Relaxed structures: PbHfO3/Sr0.5Pb0.5HfO3 on LaInO3(001)

Each layer is strained to the substrate's lattice, and an alloy is one ordered cell. In a superlattice, the layers' middles were held while the interfaces relaxed.

A superlattice of the two layers (Hf24O72Pb17Sr7), relaxed in r2SCAN:
120
Lattice="5.839 0 0 0 5.839 0 0 0 48.9828" pbc="T T T"
Hf 2.923 2.958 -0.003
O 4.498 4.264 0.24
O 4.239 1.32 0.278
Pb 2.999 0.14 2.032
O 0.348 0.168 2.043
Pb 0 2.695 2.043
O 2.525 2.78 2.046
O 4.255 1.34 3.786
O 4.497 4.262 3.83
Hf 2.931 2.957 4.09
Hf 5.838 5.799 4.101
O 1.323 1.591 4.393
O 1.578 4.5 4.37
Pb 2.876 0.124 6.133
O 5.448 0.082 6.137
O 3.286 2.801 6.134
Pb 0.072 2.856 6.121
O 1.321 1.597 7.879
O 1.598 4.516 7.879
Hf 0 0 8.182
Hf 2.92 2.92 8.182
O 4.241 1.323 8.486
O 4.518 4.242 8.486
O 0.389 0.024 10.228
O 2.531 2.944 10.228
Pb 5.779 2.881 10.228
Pb 2.979 5.801 10.228
O 4.241 1.323 11.97
O 4.518 4.242 11.97
Hf 0 0 12.273
Hf 2.92 2.92 12.273
O 1.321 1.597 12.577
O 1.598 4.516 12.577
Pb 2.86 0.038 14.319
O 3.308 2.895 14.319
Pb 0.06 2.958 14.319
O 5.45 5.815 14.319
O 1.318 1.6 16.053
O 1.593 4.512 16.077
Hf 2.931 2.943 16.362
Hf 5.838 5.819 16.357
O 4.25 1.331 16.656
O 4.518 4.245 16.652
Pb 2.997 0.118 18.43
O 0.357 0.153 18.414
Pb 5.827 2.735 18.404
O 2.528 2.803 18.408
O 4.235 1.319 20.175
O 4.508 4.262 20.209
Hf 2.922 2.96 20.459
Hf 0.018 5.788 20.458
O 1.629 4.548 20.744
O 1.333 1.592 20.768
Sr 2.905 0.123 22.499
O 5.448 0.162 22.497
Pb 0.051 2.72 22.502
O 3.28 2.807 22.491
O 1.376 1.567 24.23
O 1.615 4.552 24.267
Hf 2.918 2.946 24.539
Hf 0.009 5.791 24.536
O 4.419 4.364 24.816
O 4.303 1.399 24.856
O 0.416 0.168 26.571
Pb 5.763 2.668 26.566
O 2.529 2.937 26.57
Sr 2.949 5.783 26.566
O 4.301 1.401 28.285
O 4.406 4.372 28.314
Hf 2.921 2.944 28.604
Hf 5.838 5.8 28.614
O 1.379 1.561 28.934
O 1.589 4.531 28.882
Sr 2.892 0.095 30.643
O 5.429 0.105 30.645
Pb 0.072 2.796 30.631
O 3.299 2.849 30.647
O 1.34 1.581 32.354
O 1.622 4.54 32.405
Hf 0 0 32.686
Hf 2.92 2.92 32.686
O 4.217 1.299 32.968
O 4.499 4.258 33.019
O 0.415 0.053 34.724
Pb 5.76 2.861 34.724
O 2.522 2.971 34.724
Sr 2.943 5.722 34.724
O 4.499 4.258 36.428
O 4.217 1.299 36.479
Hf 0 0 36.761
Hf 2.92 2.92 36.761
O 1.622 4.54 37.042
O 1.34 1.581 37.093
Sr 2.896 0.117 38.798
O 3.317 2.868 38.798
Pb 0.079 2.978 38.798
O 5.424 5.786 38.798
O 1.336 1.589 40.501
O 1.617 4.546 40.557
Hf 2.924 2.928 40.837
Hf 5.836 5.818 40.825
O 4.237 1.324 41.124
O 4.47 4.292 41.156
O 0.415 0.141 42.869
Pb 5.784 2.701 42.875
O 2.518 2.951 42.87
Sr 2.949 5.735 42.876
O 4.265 1.35 44.595
O 4.459 4.31 44.616
Hf 2.923 2.927 44.902
Hf 0.01 5.785 44.899
O 1.351 1.58 45.205
O 1.64 4.562 45.165
Sr 2.906 0.117 46.943
O 5.451 0.149 46.942
Pb 0.052 2.718 46.943
O 3.272 2.798 46.949
O 1.331 1.585 48.676
O 1.621 4.536 48.694
Hf 0.016 5.777 48.978
